Relaxed structures: Hf15TiIr8

A second Ti atom was put on Hf sites at different distances from the first, in Ti-doped Hf2Ir. All runs used one cell of 24 atoms, in which the atoms and the lattice relaxed.

Hf15TiIr8 (R-3m), relaxed in r2SCAN:
{"group": "R-3m", "cell": {"a": 8.611, "c": 21.648}, "sites": [["Hf", "9d", 0, 0.5, 0.5], ["Hf", "18h", 0.0785, 0.5393, 0.3544], ["Hf", "18h", 0.0853, 0.5427, 0.1034], ["Ir", "6c", 0, 0, 0.2244], ["Ir", "18h", 0.0858, 0.5429, 0.7568], ["Ti", "3a", 0, 0, 0]]}

Hf15TiIr8 (R-3m), relaxed in PBEsol:
{"group": "R-3m", "cell": {"a": 8.55, "c": 21.462}, "sites": [["Hf", "9d", 0, 0.5, 0.5], ["Hf", "18h", 0.0781, 0.539, 0.3544], ["Hf", "18h", 0.0848, 0.5424, 0.1038], ["Ir", "6c", 0, 0, 0.2233], ["Ir", "18h", 0.0889, 0.5445, 0.7572], ["Ti", "3a", 0, 0, 0]]}

Hf7TiIr4 (Cm), close pair, relaxed in r2SCAN:
{"group": "Cm", "cell": {"a": 14.993, "b": 8.61, "c": 8.676, "beta": 124.67}, "sites": [["Hf", "2a", 0.1897, 0, 0.1906], ["Hf", "2a", 0.3184, 0.5, 0.8195], ["Hf", "2a", 0.3871, 0, 0.6189], ["Hf", "2a", 0.4518, 0.5, 0.4533], ["Hf", "4b", 0.0015, 0.1904, 0.1892], ["Hf", "4b", 0.0026, 0.1871, 0.8207], ["Hf", "4b", 0.1133, 0.2796, 0.6147], ["Hf", "4b", 0.2509, 0.3027, 0.4481], ["Hf", "4b", 0.2516, 0.2981, 0.0518], ["Ir", "2a", 0.0954, 0.5, 0.3733], ["Ir", "2a", 0.1033, 0.5, 0.8267], ["Ir", "2a", 0.1653, 0, 0.8345], ["Ir", "2a", 0.1661, 0, 0.4999], ["Ir", "4b", 0.3325, 0.1698, 0.8337], ["Ir", "4b", 0.3949, 0.202, 0.3871], ["Ti", "2a", 0.0453, 0.5, 0.0474], ["Ti", "2a", 0.3829, 0, 0.145]]}

Hf7TiIr4 (Cm), close pair, relaxed in PBEsol:
{"group": "Cm", "cell": {"a": 14.843, "b": 8.523, "c": 8.606, "beta": 124.19}, "sites": [["Hf", "2a", 0.1901, 0, 0.1919], ["Hf", "2a", 0.3187, 0.5, 0.8206], ["Hf", "2a", 0.387, 0, 0.6189], ["Hf", "2a", 0.451, 0.5, 0.4541], ["Hf", "4b", 0.002, 0.1909, 0.1906], ["Hf", "4b", 0.003, 0.1874, 0.8229], ["Hf", "4b", 0.1147, 0.2786, 0.6172], ["Hf", "4b", 0.2515, 0.3056, 0.4469], ["Hf", "4b", 0.2518, 0.3007, 0.0554], ["Ir", "2a", 0.0909, 0.5, 0.3713], ["Ir", "2a", 0.1026, 0.5, 0.8255], ["Ir", "2a", 0.1654, 0, 0.8345], ["Ir", "2a", 0.1671, 0, 0.5013], ["Ir", "4b", 0.3315, 0.17, 0.8312], ["Ir", "4b", 0.3972, 0.1974, 0.3851], ["Ti", "2a", 0.0449, 0.5, 0.0484], ["Ti", "2a", 0.3791, 0, 0.135]]}

Hf7TiIr4 (Imma), middle pair, relaxed in r2SCAN:
{"group": "Imma", "cell": {"a": 8.506, "b": 8.766, "c": 12.233}, "sites": [["Hf", "4c", 0.25, 0.25, 0.25], ["Hf", "4e", 0, 0.25, 0.06], ["Hf", "4e", 0, 0.25, 0.6817], ["Hf", "16j", 0.1896, 0.0619, 0.8758], ["Ir", "8h", 0, 0.0522, 0.286], ["Ir", "8i", 0.177, 0.25, 0.4686], ["Ti", "4b", 0, 0, 0.5]]}

Hf7TiIr4 (Imma), middle pair, relaxed in PBEsol:
{"group": "Imma", "cell": {"a": 8.453, "b": 8.666, "c": 12.157}, "sites": [["Hf", "4c", 0.25, 0.25, 0.25], ["Hf", "4e", 0, 0.25, 0.0615], ["Hf", "4e", 0, 0.25, 0.681], ["Hf", "16j", 0.1901, 0.061, 0.876], ["Ir", "8h", 0, 0.0558, 0.2882], ["Ir", "8i", 0.174, 0.25, 0.4667], ["Ti", "4b", 0, 0, 0.5]]}

Hf7TiIr4 (Cm), far pair, relaxed in r2SCAN:
{"group": "Cm", "cell": {"a": 14.997, "b": 8.614, "c": 8.675, "beta": 124.64}, "sites": [["Hf", "2a", 0.0644, 0.5, 0.0633], ["Hf", "2a", 0.2049, 0, 0.2031], ["Hf", "2a", 0.3613, 0, 0.641], ["Hf", "2a", 0.4356, 0.5, 0.434], ["Hf", "4b", 0.0002, 0.1969, 0.8019], ["Hf", "4b", 0.1356, 0.232, 0.6342], ["Hf", "4b", 0.251, 0.3159, 0.4364], ["Hf", "4b", 0.2515, 0.3127, 0.0608], ["Hf", "4b", 0.4998, 0.2982, 0.1995], ["Ir", "2a", 0.0803, 0.5, 0.7503], ["Ir", "2a", 0.0806, 0.5, 0.4078], ["Ir", "2a", 0.1437, 0, 0.4331], ["Ir", "2a", 0.1525, 0, 0.8615], ["Ir", "4b", 0.3523, 0.2155, 0.8596], ["Ir", "4b", 0.4147, 0.168, 0.4142], ["Ti", "2a", 0.3008, 0.5, 0.8004], ["Ti", "2a", 0.3657, 0, 0.0923]]}

Hf7TiIr4 (Cm), far pair, relaxed in PBEsol:
{"group": "Cm", "cell": {"a": 14.865, "b": 8.524, "c": 8.607, "beta": 124.26}, "sites": [["Hf", "2a", 0.0643, 0.5, 0.0624], ["Hf", "2a", 0.2038, 0, 0.2013], ["Hf", "2a", 0.3613, 0, 0.6415], ["Hf", "2a", 0.4356, 0.5, 0.4339], ["Hf", "4b", 0, 0.1936, 0.8042], ["Hf", "4b", 0.134, 0.2339, 0.6319], ["Hf", "4b", 0.2512, 0.316, 0.436], ["Hf", "4b", 0.2517, 0.3127, 0.06], ["Hf", "4b", 0.4997, 0.3011, 0.1962], ["Ir", "2a", 0.079, 0.5, 0.7491], ["Ir", "2a", 0.0806, 0.5, 0.4069], ["Ir", "2a", 0.1447, 0, 0.4358], ["Ir", "2a", 0.1567, 0, 0.8626], ["Ir", "4b", 0.3501, 0.2127, 0.8602], ["Ir", "4b", 0.4151, 0.1676, 0.4154], ["Ti", "2a", 0.3011, 0.5, 0.7989], ["Ti", "2a", 0.369, 0, 0.0998]]}
